Relaxed structures from a DFT study of these cases:
- a Si dangling bond (backed by three Si, a centre of the Pb family) with N in place of the Si near the interface of SiO2 on Si0.75Ge0.25(110) strained to Si
- a Si dangling bond (backed by three Si, a centre of the Pb family) near the interface of SiO2 on Si0.75Ge0.25(110) strained to Si

They can include metastable forms and reference structures, such as a clean host or a free molecule. Learned potentials proposed many of the starting structures, and made any amorphous part.

A periodic cell (Ge24H5NO73Si127, charge -2), relaxed in r2SCAN:
230
Lattice="10.8886 0 0 0 11.5491 0 -0.1192 0.8476 31.2664" pbc="T T T"
N 1.837 9.881 0.512
Si 1.55 4.105 0.573
Si 1.458 8.274 0.592
Si 1.478 11.498 0.553
Si 7.908 2.155 0.661
Si 7.949 6.079 0.656
Si 2.822 6.227 0.681
Si 2.859 2.023 0.765
Si 8.08 9.939 0.829
Si 6.612 0.197 0.878
Si 6.663 4.134 0.865
Si 6.709 8.053 0.877
Si 0.015 4.123 2.447
Si 0.015 0.272 2.475
Si 9.514 2.186 2.458
Si 9.511 6.041 2.47
Ge 0.029 7.974 2.536
Si 3.94 9.927 2.586
Si 4.031 6.103 2.701
Si 9.53 9.925 2.655
Si 5.35 0.198 2.831
Si 4.049 2.136 2.768
Ge 5.347 4.127 2.812
Ge 5.387 8.061 2.832
Si 1.245 0.247 4.518
Si 8.183 2.208 4.473
Si 1.3 4.166 4.476
Si 8.213 6.04 4.497
Si 6.809 0.315 4.628
Ge 2.609 2.187 4.621
Si 6.851 4.131 4.641
Si 2.664 6.071 4.588
Si 1.306 7.976 4.585
Ge 2.703 9.908 4.589
Ge 8.174 9.91 4.621
Si 6.841 7.939 4.677
Si -0.018 0.245 6.494
Ge 9.496 2.182 6.479
Si 5.47 4.148 6.543
Ge 0.013 4.156 6.499
Si 4.084 6.052 6.492
Si 9.523 6.087 6.461
Si -0.005 7.989 6.536
Si 5.457 0.261 6.553
Ge 4.071 2.211 6.575
Si 5.437 7.982 6.565
Si 4.074 9.903 6.558
Si 9.525 9.894 6.581
Ge 8.136 6.068 8.414
Ge 1.359 0.266 8.465
Si 6.796 0.273 8.481
Si 2.714 2.223 8.531
Si 8.14 2.195 8.46
Si 1.357 4.113 8.488
Si 6.784 4.107 8.479
Ge 2.733 6.06 8.47
Si 1.35 8.005 8.471
Si 6.755 8.011 8.518
Si 2.76 9.877 8.511
Si 8.154 9.904 8.495
Si 9.501 2.189 10.392
Si -0.001 4.09 10.41
Si 4.092 6.094 10.427
Ge 9.553 6.069 10.395
Si 0.033 8.025 10.427
Si 9.524 9.905 10.413
Si -0.017 11.822 10.433
Ge 5.42 11.817 10.446
Si 4.025 2.203 10.465
Ge 5.43 4.129 10.454
Si 5.441 7.999 10.481
Si 4.038 9.872 10.483
Si 8.147 2.194 12.324
Si 2.693 2.19 12.395
Si 1.331 4.105 12.352
Si 6.794 4.097 12.414
Ge 2.69 6.07 12.351
Ge 8.149 6.058 12.388
Si 1.32 8.026 12.409
Si 6.755 7.997 12.441
Si 2.728 9.902 12.436
Ge 8.178 9.902 12.391
Si 1.359 11.805 12.356
Si 6.787 11.836 12.406
Si 4.068 2.173 14.309
Ge 9.535 2.219 14.256
Si 5.439 4.075 14.336
Si 0.024 4.155 14.301
Ge 4.111 6.07 14.335
Si 9.543 6.066 14.314
Si 5.43 11.824 14.331
Si -0.011 7.984 14.359
Si 5.439 8.037 14.405
Si 4.038 9.92 14.415
Si 9.501 9.868 14.383
Ge 0.036 11.782 14.352
Si 1.47 4.1 16.165
Ge 8.096 6.056 16.21
Si 2.792 2.168 16.272
Ge 8.215 2.194 16.277
Si 6.754 4.094 16.275
Si 2.743 6.036 16.274
Si 8.093 9.91 16.271
Si 1.367 11.847 16.347
Si 6.765 11.827 16.266
Ge 1.321 7.976 16.374
Si 6.704 8.021 16.402
Si 2.729 9.924 16.41
Si 0.204 4.193 18.081
Si 9.533 5.939 18.067
Si 4.128 2.182 18.225
Si 9.68 2.325 18.186
Si 5.46 4.112 18.246
Si 4.047 5.993 18.213
Si 9.425 9.971 18.177
Si 5.464 11.795 18.223
Si 10.679 7.975 18.262
Si -0.019 11.812 18.267
Si 5.301 7.951 18.375
Si 4.007 9.978 18.409
H 3.211 2.174 19.405
O 8.643 2.749 19.403
O 8.621 5.504 19.383
O 1.055 4.339 19.509
O 6.402 4.11 19.614
O 3.117 5.991 19.577
O 8.544 10.107 19.576
O 0.867 11.585 19.642
O 6.449 11.737 19.55
O 6.114 7.673 19.811
O 3.154 10.287 19.807
Si 7.982 4.126 19.951
Si 1.922 5.345 20.442
Si 0.286 7.93 20.541
Si 7.441 10.863 20.474
Si 1.783 10.655 20.603
O 1.021 6.554 21.024
O 1.087 9.258 21.02
H 9.855 7.964 21.202
Si 6.123 8.193 21.336
O 6.663 9.719 21.317
O 8.292 4.122 21.514
O 8.104 11.895 21.528
O 2.518 4.526 21.69
O 4.644 8.223 22.011
O 1.957 11.478 21.974
O 7.001 7.215 22.307
O 3.108 2.114 22.598
O 4.973 3.985 22.583
Si 3.376 3.701 22.754
Si 7.722 0.836 23.021
O 6.627 2.017 23.018
Si 8.747 4.603 22.966
O 9.201 6.165 23.03
Si 2.097 0.993 23.178
O 9.988 3.725 23.48
Si 8.112 7.274 23.506
Si 6.103 3.419 23.615
Si 4.461 8.345 23.619
O 0.728 1.706 23.67
O 8.434 8.866 23.674
O 9.055 1.28 23.788
O 7.387 4.379 23.839
O 7.037 11.165 23.795
O 3.223 9.296 23.98
Si 10.226 2.298 24.216
O 4.135 6.872 24.224
O 2.959 4.068 24.283
O 5.839 8.927 24.256
Si 7.248 9.714 24.43
O 2.709 11.786 24.474
O 0.798 10.094 24.802
H 0.348 9.264 24.974
Si 2.395 10.275 24.977
O 5.36 3.276 25.053
O 7.82 6.842 25.059
Si 3.915 3.806 25.579
O 10.121 2.535 25.817
Si 3.613 6.703 25.758
O 2.004 6.932 25.822
O 7.623 9.926 25.984
O 10.285 7.137 26.096
O 9.071 4.872 26.349
O 4.029 5.244 26.321
Si 8.806 6.466 26.302
O 3.287 2.687 26.529
O 2.86 10.023 26.505
H 6.728 12.263 26.501
O 4.354 7.857 26.595
Si 0.802 6.998 26.908
Si 9.459 3.436 26.997
Si 6.791 10.894 27.011
O 5.312 10.294 27.124
Si 4.075 9.296 27.292
O 8.114 2.805 27.643
O 1.348 1.357 27.732
O 8.14 7.032 27.651
O 0.875 5.712 27.845
O 1 8.267 27.856
Si 2.65 2.277 27.951
O 10.467 3.583 28.253
O 7.471 10.857 28.47
O 9.846 12.034 28.538
O 2.191 3.633 28.71
O 9.68 9.426 28.702
O 3.727 1.451 28.834
Si 0.806 4.455 28.847
O 7.297 4.957 28.889
O 3.876 8.951 28.853
O 1.123 10.614 28.88
Si 0.543 12.117 28.899
Si 7.416 3.359 29.007
Si 7.401 6.553 29.011
Si 0.373 9.195 29.011
O 5.912 2.793 29.075
O 5.917 7.205 29.085
Si 8.938 10.81 29.113
Si 4.784 2.015 29.931
Si 4.769 8.049 29.877
O 0.721 1.278 30.339
O 8.283 2.953 30.32
O 8.304 6.945 30.305
O 0.594 4.895 30.379
O 0.549 8.58 30.483
O 3.773 7.045 30.658
O 8.869 10.907 30.713
O 5.5 0.862 30.802
O 3.977 3.007 30.912
O 5.518 9.055 30.885
H 5.587 5.023 30.996

A periodic cell (Ge24H5NO73Si127, charge -2), relaxed in r2SCAN:
230
Lattice="10.8886 0 0 0 11.5491 0 -0.1192 0.8476 31.2664" pbc="T T T"
Si 1.506 4.121 0.518
Si 7.9 2.132 0.65
Si 7.926 6.071 0.649
Si 2.853 6.156 0.725
Si 6.593 0.173 0.848
Si 2.878 2.08 0.761
Si 6.649 4.115 0.844
Si 1.691 11.467 0.777
Si 6.657 8.032 0.86
Si 1.681 8.277 0.888
Si 8.044 9.902 0.881
N 2.492 9.877 1.171
Si 9.496 2.149 2.42
Si 10.872 4.098 2.406
Si 9.49 6.027 2.438
Si -0.002 0.222 2.488
Si 3.706 9.901 2.524
Ge 0.008 7.97 2.597
Si 5.199 0.192 2.702
Si 3.995 6.025 2.743
Ge 5.241 8.044 2.737
Si 9.488 9.896 2.69
Si 3.99 2.181 2.781
Ge 5.365 4.104 2.814
Si 8.11 2.134 4.415
Si 1.176 0.244 4.545
Si 1.227 4.146 4.464
Si 8.136 6.059 4.458
Si 6.671 0.247 4.557
Ge 2.549 2.178 4.636
Si 6.844 4.102 4.641
Si 2.609 6.028 4.62
Si 6.714 7.954 4.625
Ge 2.59 9.882 4.62
Ge 8.1 9.889 4.634
Si 1.241 7.923 4.652
Si 9.416 6.087 6.442
Si 5.405 0.244 6.545
Si 10.795 0.228 6.512
Ge 9.4 2.146 6.463
Si 5.447 4.13 6.54
Ge 10.796 4.144 6.465
Si 4.04 6.018 6.497
Si 4.04 9.886 6.544
Ge 4.029 2.206 6.578
Si 5.379 7.952 6.557
Si 10.802 7.959 6.569
Si 9.454 9.877 6.597
Ge 8.075 6.052 8.419
Ge 1.301 0.266 8.466
Si 6.747 0.261 8.475
Si 2.655 2.223 8.525
Si 8.082 2.184 8.471
Si 1.269 4.096 8.451
Si 6.732 4.093 8.482
Ge 2.668 6.032 8.465
Si 1.297 7.994 8.476
Si 6.705 8.007 8.508
Si 2.696 9.871 8.486
Si 8.102 9.894 8.515
Si 9.462 2.187 10.383
Si 10.848 4.08 10.401
Si 4.041 6.09 10.429
Ge 9.522 6.068 10.396
Si -0.006 8.024 10.44
Si 4.001 9.867 10.444
Si 9.492 9.906 10.412
Ge 5.373 11.82 10.435
Si 10.833 11.826 10.439
Si 3.974 2.205 10.451
Ge 5.381 4.123 10.452
Si 5.392 7.989 10.466
Si 8.116 2.2 12.317
Si 1.297 4.117 12.342
Si 2.659 2.199 12.392
Si 6.765 4.108 12.402
Ge 2.656 6.077 12.36
Ge 8.116 6.067 12.387
Si 1.283 8.03 12.401
Si 6.716 8.001 12.416
Si 2.691 9.902 12.406
Ge 8.138 9.907 12.387
Si 1.331 11.815 12.351
Si 6.751 11.851 12.392
Si 4.052 2.198 14.305
Ge 9.521 2.236 14.251
Si 5.424 4.097 14.329
Si 0.004 4.176 14.297
Ge 4.097 6.088 14.325
Si 9.524 6.082 14.3
Si -0.04 8.002 14.346
Si 5.408 11.845 14.328
Si 5.417 8.06 14.386
Si 4.019 9.943 14.385
Si 9.475 9.889 14.374
Ge 0.015 11.793 14.353
Si 1.456 4.126 16.152
Ge 8.088 6.08 16.207
Si 2.779 2.195 16.267
Ge 8.204 2.217 16.276
Si 6.747 4.117 16.259
Si 2.731 6.06 16.272
Si 8.08 9.936 16.268
Si 6.75 11.849 16.259
Si 1.359 11.873 16.338
Ge 1.306 8.002 16.36
Si 6.696 8.048 16.38
Si 2.718 9.948 16.383
Si 0.198 4.221 18.072
Si 9.526 5.964 18.066
Si 4.118 2.206 18.215
Si 9.678 2.354 18.173
Si 5.451 4.133 18.228
Si 4.044 6.018 18.205
Si 9.422 9.999 18.169
Si 5.453 11.816 18.215
Si 10.673 8.001 18.258
Si -0.022 11.841 18.255
Si 5.308 7.972 18.353
Si 4.004 9.992 18.384
H 3.209 2.2 19.403
O 8.644 2.767 19.403
O 8.627 5.522 19.393
O 1.051 4.375 19.504
O 6.397 4.132 19.598
O 3.135 6.01 19.586
O 8.551 10.153 19.578
O 0.856 11.615 19.642
O 6.428 11.752 19.557
O 6.149 7.699 19.782
O 3.138 10.295 19.782
Si 7.975 4.143 19.939
Si 1.925 5.376 20.432
Si 0.286 7.958 20.53
Si 7.436 10.892 20.47
Si 1.777 10.677 20.584
O 1.034 6.59 21.025
O 1.075 9.291 21.03
H 9.861 7.982 21.204
Si 6.158 8.202 21.308
O 6.684 9.733 21.326
O 8.257 4.128 21.514
O 8.079 11.928 21.539
O 2.513 4.551 21.688
O 4.673 8.211 21.98
O 1.978 11.5 21.96
O 7.029 7.227 22.297
O 3.119 2.144 22.613
O 4.975 4.019 22.6
Si 3.374 3.735 22.749
Si 7.714 0.86 23.034
Si 8.743 4.614 22.95
O 9.227 6.168 23.007
O 6.617 2.04 23.065
Si 2.107 1.011 23.164
O 9.986 3.736 23.469
Si 8.154 7.292 23.48
Si 6.102 3.455 23.633
Si 4.486 8.358 23.578
O 8.46 8.889 23.642
O 0.731 1.713 23.661
O 9.053 1.298 23.802
O 7.046 11.187 23.824
O 7.395 4.409 23.854
O 3.253 9.325 23.919
Si 10.233 2.313 24.202
O 4.133 6.901 24.216
O 5.86 8.934 24.232
O 2.949 4.112 24.28
Si 7.269 9.718 24.408
O 2.713 11.807 24.471
H 0.472 9.173 24.812
O 0.847 10.055 24.854
Si 2.447 10.281 24.949
O 5.351 3.333 25.075
O 7.914 6.878 25.055
Si 3.899 3.862 25.576
O 10.154 2.56 25.81
Si 3.663 6.771 25.765
O 2.074 7.121 25.906
O 7.653 9.884 25.969
O 10.348 7.194 26.212
O 4.007 5.296 26.329
Si 8.86 6.506 26.323
O 9.13 4.911 26.389
O 3.254 2.754 26.538
O 2.977 10.029 26.459
O 4.501 7.887 26.566
H 6.86 12.243 26.557
Si 9.497 3.45 26.996
Si 0.874 6.961 26.982
Si 6.898 10.862 27.036
O 5.404 10.318 27.23
Si 4.168 9.308 27.275
O 8.145 2.809 27.63
O 1.012 5.505 27.623
O 8.132 7.062 27.65
O 1.392 1.355 27.811
Si 2.695 2.281 27.965
O 1.053 7.946 28.238
O 10.485 3.546 28.281
O 7.634 10.777 28.465
O 1.285 10.492 28.618
O 9.995 11.966 28.708
O 3.801 1.436 28.785
O 2.221 3.569 28.826
Si 0.849 4.424 28.802
O 3.875 8.908 28.815
O 7.382 4.957 28.911
O 9.823 9.355 28.881
Si 0.714 11.965 28.928
Si 7.455 3.357 28.999
Si 7.411 6.557 29.005
O 5.933 2.838 29.068
O 5.897 7.137 29.084
Si 0.527 9.168 29.124
Si 9.045 10.743 29.211
Si 4.764 8.021 29.85
Si 4.832 2.003 29.899
O 8.294 2.904 30.315
O 0.612 5.002 30.289
O 8.288 6.993 30.303
O 1.031 12.315 30.479
O 3.759 7.057 30.674
O 0.795 9.065 30.704
O 5.559 12.372 30.719
O 5.53 9.054 30.818
O 8.862 10.865 30.794
O 4.004 2.939 30.92
H 5.569 5.009 30.978

A periodic cell (Ge24H5NO73Si127), relaxed in r2SCAN:
230
Lattice="10.8886 0 0 0 11.5491 0 -0.1192 0.8476 31.2664" pbc="T T T"
Si 1.516 4.13 0.502
Si 7.913 2.144 0.632
Si 7.938 6.088 0.635
Si 2.895 2.092 0.747
Si 2.869 6.171 0.704
Si 6.605 0.188 0.838
Si 6.666 4.128 0.828
Si 6.669 8.048 0.843
Si 1.699 11.48 0.758
Si 1.685 8.292 0.871
Si 8.056 9.919 0.861
N 2.494 9.893 1.175
Si 9.507 2.169 2.415
Si -0.002 4.117 2.408
Si 9.502 6.046 2.431
Si 0.008 0.24 2.484
Si 3.72 9.918 2.513
Ge 0.019 7.988 2.593
Si 5.212 0.212 2.693
Si 4.008 6.04 2.728
Ge 5.257 8.057 2.724
Si 9.498 9.915 2.679
Si 4.003 2.2 2.775
Ge 5.38 4.122 2.798
Si 8.112 2.156 4.409
Si 8.148 6.076 4.44
Si 1.19 0.258 4.546
Si 1.242 4.156 4.461
Si 6.678 0.262 4.553
Ge 2.565 2.192 4.632
Si 6.846 4.122 4.629
Si 2.623 6.044 4.604
Si 1.256 7.945 4.645
Si 6.724 7.973 4.613
Ge 2.605 9.899 4.612
Ge 8.111 9.907 4.618
Ge 9.401 2.155 6.448
Si 9.429 6.101 6.435
Si 10.799 0.244 6.505
Si 5.409 0.261 6.535
Si 5.446 4.14 6.53
Ge 10.796 4.15 6.451
Si 4.043 6.032 6.494
Si 5.385 7.967 6.548
Si 4.043 9.898 6.535
Ge 4.033 2.214 6.573
Si 10.807 7.979 6.563
Si 9.455 9.891 6.584
Si 1.273 4.107 8.447
Ge 8.079 6.062 8.409
Ge 1.303 0.269 8.458
Si 6.746 0.268 8.469
Si 2.655 2.228 8.512
Si 8.082 2.189 8.451
Si 6.733 4.101 8.48
Ge 2.671 6.042 8.459
Si 1.296 7.994 8.476
Si 6.705 8.005 8.504
Si 2.695 9.874 8.477
Si 8.099 9.899 8.5
Si 9.451 2.188 10.377
Ge 5.378 4.126 10.449
Si 10.837 4.088 10.393
Si 4.033 6.084 10.418
Ge 9.504 6.065 10.385
Si -0.019 8.02 10.431
Si 3.995 9.866 10.449
Si 9.476 9.902 10.41
Ge 5.363 11.82 10.428
Si 10.819 11.822 10.429
Si 3.967 2.208 10.451
Si 5.387 7.987 10.46
Si 8.101 2.196 12.311
Si 1.284 4.106 12.339
Ge 2.644 6.067 12.347
Si 2.646 2.193 12.388
Si 6.75 4.098 12.403
Ge 8.103 6.058 12.377
Si 1.275 8.024 12.405
Si 6.71 7.996 12.418
Si 2.676 9.904 12.406
Ge 8.128 9.904 12.383
Si 1.312 11.81 12.35
Si 6.74 11.84 12.387
Ge 9.492 2.223 14.244
Si 4.03 2.18 14.297
Si 5.4 4.08 14.328
Si -0.018 4.159 14.292
Ge 4.072 6.072 14.325
Si 9.501 6.069 14.304
Ge -0.01 11.787 14.343
Si 5.392 11.833 14.317
Si -0.056 7.987 14.355
Si 5.4 8.039 14.383
Si 4.005 9.925 14.379
Si 9.457 9.873 14.372
Si 1.434 4.109 16.154
Ge 8.059 6.061 16.203
Si 2.757 2.177 16.259
Ge 8.181 2.203 16.268
Si 6.716 4.099 16.269
Si 2.71 6.044 16.266
Si 8.057 9.918 16.263
Si 6.733 11.837 16.252
Si 1.336 11.856 16.329
Ge 1.284 7.98 16.364
Si 6.672 8.027 16.377
Si 2.693 9.928 16.375
Si 0.174 4.208 18.079
Si 9.499 5.95 18.064
Si 4.092 2.187 18.216
Si 9.651 2.336 18.178
Si 5.423 4.116 18.246
Si 4.022 6.004 18.207
Si 9.396 9.986 18.171
Si 5.438 11.807 18.216
Si 10.646 7.987 18.257
Si -0.045 11.824 18.257
Si 5.289 7.954 18.364
Si 3.992 9.979 18.381
H 3.165 2.174 19.387
O 8.607 2.755 19.387
O 8.584 5.509 19.372
O 1.034 4.355 19.498
O 6.421 11.747 19.541
O 6.368 4.113 19.608
O 3.081 6.019 19.558
O 8.528 10.141 19.57
O 0.845 11.597 19.625
O 6.137 7.691 19.778
O 3.116 10.28 19.759
Si 7.949 4.13 19.946
Si 1.901 5.362 20.435
Si 0.267 7.946 20.538
Si 7.421 10.889 20.473
Si 1.766 10.667 20.584
O 0.996 6.568 21.02
O 1.066 9.276 21.016
H 9.831 7.985 21.186
Si 6.146 8.194 21.311
O 6.66 9.73 21.312
O 8.268 4.12 21.507
O 8.071 11.928 21.526
O 2.517 4.545 21.674
O 1.974 11.497 21.945
O 4.66 8.2 21.972
O 7.028 7.223 22.287
O 3.115 2.14 22.593
O 4.973 4.017 22.59
Si 3.375 3.729 22.745
Si 8.746 4.614 22.949
Si 7.712 0.862 23.029
O 9.225 6.17 22.992
O 6.62 2.044 23.052
Si 2.107 1.009 23.156
O 9.987 3.737 23.464
Si 8.153 7.292 23.475
O 0.731 1.711 23.645
Si 6.101 3.457 23.626
Si 4.478 8.355 23.574
O 8.454 8.89 23.629
O 9.055 1.296 23.789
O 7.393 4.414 23.842
O 7.043 11.186 23.81
O 3.245 9.322 23.91
Si 10.236 2.31 24.193
O 4.133 6.899 24.213
O 5.857 8.933 24.216
O 2.949 4.104 24.273
Si 7.264 9.719 24.4
O 2.715 11.804 24.457
H 0.455 9.188 24.836
O 0.842 10.066 24.846
Si 2.442 10.28 24.941
O 7.922 6.879 25.049
O 5.353 3.333 25.068
Si 3.903 3.865 25.569
O 10.16 2.556 25.802
Si 3.671 6.774 25.765
O 2.084 7.127 25.911
O 7.646 9.887 25.961
O 10.359 7.2 26.208
O 4.012 5.297 26.325
Si 8.873 6.51 26.313
O 9.142 4.914 26.382
O 3.26 2.763 26.541
O 2.973 10.028 26.452
H 6.862 12.252 26.545
O 4.513 7.89 26.564
Si 9.507 3.452 26.983
Si 0.882 6.966 26.98
Si 6.895 10.871 27.024
O 5.4 10.331 27.229
Si 4.171 9.314 27.263
O 8.153 2.818 27.623
O 1.019 5.512 27.629
O 8.149 7.065 27.644
O 1.401 1.362 27.809
Si 2.701 2.291 27.963
O 1.055 7.949 28.244
O 10.489 3.547 28.277
O 7.631 10.791 28.458
O 1.291 10.499 28.629
O 9.999 11.978 28.699
O 3.804 1.449 28.794
O 2.222 3.57 28.84
Si 0.85 4.425 28.796
O 3.88 8.915 28.809
O 7.399 4.967 28.93
O 9.822 9.365 28.874
Si 0.715 11.973 28.917
Si 7.473 3.367 28.989
Si 7.432 6.568 28.998
O 5.951 2.847 29.076
O 5.921 7.153 29.092
Si 0.524 9.173 29.116
Si 9.046 10.755 29.192
Si 4.777 8.036 29.835
Si 4.844 2.015 29.893
O 8.313 2.91 30.311
O 0.607 4.998 30.293
O 8.311 7.006 30.302
O 1.024 12.325 30.478
O 5.562 0.834 30.726
O 3.78 7.066 30.67
O 0.781 9.071 30.706
O 5.526 9.071 30.821
O 8.873 10.881 30.783
O 4.029 2.957 30.928
H 5.573 5.023 30.976

A periodic cell (Ge24H5NO73Si127, charge +1, net moment 1 μB), relaxed in r2SCAN:
230
Lattice="10.8886 0 0 0 11.5491 0 -0.1192 0.8476 31.2664" pbc="T T T"
Si 1.513 4.129 0.491
Si 7.91 2.143 0.622
Si 7.934 6.089 0.627
Si 2.895 2.092 0.736
Si 2.867 6.167 0.696
Si 1.7 11.482 0.743
Si 6.598 0.189 0.832
Si 6.662 4.129 0.82
Si 6.663 8.051 0.835
Si 1.681 8.292 0.862
Si 8.053 9.921 0.852
N 2.489 9.892 1.176
Si 9.502 2.171 2.406
Si -0.003 4.115 2.4
Si 9.497 6.047 2.426
Si 0.008 0.239 2.476
Si 3.714 9.922 2.508
Ge 0.015 7.987 2.588
Si 5.207 0.213 2.689
Si 4.005 6.045 2.723
Ge 5.259 8.057 2.725
Si 9.495 9.919 2.671
Si 3.997 2.206 2.769
Ge 5.381 4.12 2.792
Si 8.111 2.153 4.398
Si 8.15 6.074 4.436
Si 1.187 0.265 4.536
Si 6.673 0.265 4.546
Si 1.238 4.161 4.451
Ge 2.566 2.191 4.63
Si 6.842 4.127 4.626
Si 2.624 6.042 4.599
Si 1.249 7.948 4.639
Si 6.721 7.977 4.613
Ge 2.602 9.895 4.613
Ge 8.112 9.905 4.614
Ge 9.398 2.159 6.438
Ge 10.8 4.144 6.448
Si 9.428 6.103 6.431
Si 10.803 0.237 6.501
Si 5.41 0.257 6.532
Si 5.447 4.137 6.528
Si 4.038 6.036 6.494
Si 4.038 9.902 6.535
Ge 4.03 2.217 6.571
Si 5.386 7.964 6.55
Si 10.809 7.974 6.565
Si 9.452 9.894 6.58
Si 8.088 2.182 8.448
Si 1.271 4.11 8.447
Ge 8.085 6.056 8.408
Ge 1.298 0.274 8.457
Si 6.744 0.27 8.466
Si 2.659 2.223 8.514
Si 6.733 4.103 8.477
Ge 2.674 6.038 8.461
Si 1.291 7.997 8.48
Si 6.703 8.008 8.505
Si 2.694 9.87 8.48
Si 8.102 9.895 8.502
Si 9.45 2.189 10.378
Ge 5.384 4.12 10.45
Si 10.84 4.082 10.395
Si 4.033 6.085 10.42
Ge 9.503 6.066 10.388
Si -0.018 8.016 10.439
Si 9.473 9.904 10.415
Ge 5.368 11.814 10.431
Si 10.822 11.817 10.433
Si 3.968 2.209 10.453
Si 5.392 7.982 10.464
Si 3.992 9.868 10.451
Si 8.104 2.191 12.314
Si 1.285 4.106 12.341
Si 2.651 2.188 12.392
Si 6.749 4.1 12.408
Ge 2.649 6.061 12.352
Ge 8.106 6.053 12.381
Si 1.276 8.023 12.411
Si 6.71 7.997 12.423
Si 2.679 9.899 12.414
Ge 8.13 9.9 12.39
Si 1.311 11.811 12.355
Si 6.739 11.841 12.392
Ge 9.492 2.224 14.249
Si 4.03 2.179 14.303
Si 5.403 4.075 14.335
Si -0.014 4.154 14.296
Ge 4.073 6.072 14.332
Si 9.501 6.069 14.309
Si 5.394 11.828 14.324
Si -0.051 7.982 14.362
Si 5.404 8.034 14.39
Si 4.006 9.924 14.387
Si 9.459 9.872 14.379
Ge -0.007 11.784 14.35
Si 1.435 4.108 16.159
Ge 8.061 6.057 16.206
Si 2.76 2.175 16.267
Ge 8.184 2.199 16.274
Si 6.717 4.098 16.276
Si 2.712 6.041 16.271
Si 8.06 9.915 16.268
Si 6.735 11.836 16.257
Si 1.337 11.855 16.335
Ge 1.283 7.98 16.373
Si 6.674 8.025 16.383
Si 2.696 9.925 16.381
Si 0.176 4.207 18.086
Si 9.5 5.95 18.07
Si 4.093 2.185 18.223
Si 9.653 2.336 18.186
Si 4.022 6.004 18.213
Si 9.398 9.984 18.179
Si 5.44 11.805 18.222
Si 5.423 4.114 18.256
Si 10.648 7.985 18.266
Si -0.044 11.821 18.264
Si 5.291 7.952 18.372
Si 3.994 9.978 18.388
H 3.161 2.167 19.391
O 8.602 2.755 19.384
O 8.579 5.508 19.368
O 1.038 4.355 19.499
O 6.428 11.748 19.538
O 6.368 4.113 19.614
O 3.076 6.024 19.557
O 8.528 10.137 19.572
O 0.851 11.594 19.626
O 6.14 7.691 19.78
O 3.117 10.277 19.761
Si 7.949 4.13 19.954
Si 1.903 5.362 20.442
Si 7.423 10.889 20.48
Si 0.268 7.946 20.55
Si 1.77 10.667 20.592
O 0.995 6.566 21.024
O 1.069 9.276 21.019
H 9.829 7.986 21.189
Si 6.145 8.194 21.317
O 6.656 9.732 21.31
O 8.28 4.122 21.508
O 8.075 11.93 21.526
O 2.525 4.545 21.673
O 1.98 11.501 21.946
O 4.657 8.199 21.97
O 7.029 7.223 22.287
O 3.124 2.141 22.592
O 4.98 4.021 22.591
Si 3.383 3.729 22.747
Si 7.718 0.866 23.031
O 6.626 2.047 23.049
Si 8.754 4.618 22.954
O 9.228 6.175 22.993
Si 2.115 1.014 23.158
O 9.996 3.742 23.467
Si 8.153 7.295 23.476
O 0.739 1.716 23.645
Si 6.108 3.459 23.627
Si 4.475 8.357 23.573
O 8.452 8.893 23.631
O 9.063 1.3 23.785
O 7.399 4.416 23.843
O 7.048 11.19 23.811
O 3.239 9.32 23.908
Si 10.243 2.313 24.192
O 4.136 6.9 24.214
O 5.853 8.939 24.212
O 2.954 4.106 24.274
Si 7.262 9.723 24.4
O 2.721 11.805 24.458
H 0.447 9.198 24.823
O 0.838 10.074 24.841
Si 2.438 10.282 24.938
O 7.919 6.88 25.05
O 5.359 3.334 25.069
Si 3.909 3.868 25.569
O 10.165 2.556 25.802
Si 3.674 6.775 25.764
O 2.086 7.126 25.91
O 7.638 9.887 25.964
O 10.359 7.2 26.207
O 4.017 5.299 26.327
Si 8.873 6.51 26.309
O 9.142 4.915 26.382
O 3.265 2.766 26.542
O 2.966 10.027 26.45
H 6.855 12.256 26.545
O 4.513 7.893 26.566
Si 9.507 3.452 26.978
Si 0.883 6.965 26.975
Si 6.887 10.875 27.023
O 5.392 10.336 27.236
Si 4.165 9.317 27.259
O 8.152 2.82 27.618
O 1.02 5.512 27.629
O 8.149 7.065 27.643
O 1.4 1.363 27.802
Si 2.699 2.292 27.958
O 1.05 7.947 28.242
O 10.485 3.546 28.277
O 7.623 10.795 28.46
O 1.288 10.499 28.629
O 9.995 11.981 28.694
O 3.798 1.447 28.796
O 2.218 3.565 28.846
Si 0.847 4.423 28.789
O 3.872 8.915 28.807
O 7.394 4.968 28.941
O 9.816 9.366 28.878
Si 0.712 11.973 28.906
Si 7.472 3.367 28.982
Si 7.43 6.569 28.993
O 5.953 2.843 29.077
O 5.92 7.155 29.096
Si 0.519 9.172 29.109
Si 9.041 10.76 29.185
Si 4.771 8.037 29.827
Si 4.842 2.012 29.886
O 8.313 2.91 30.308
O 0.603 4.997 30.29
O 8.308 7.011 30.301
O 1.021 12.325 30.471
O 3.776 7.065 30.667
O 0.779 9.068 30.703
O 5.555 12.378 30.725
O 5.514 9.071 30.824
O 8.871 10.891 30.78
O 4.035 2.955 30.93
H 5.562 5.021 30.974
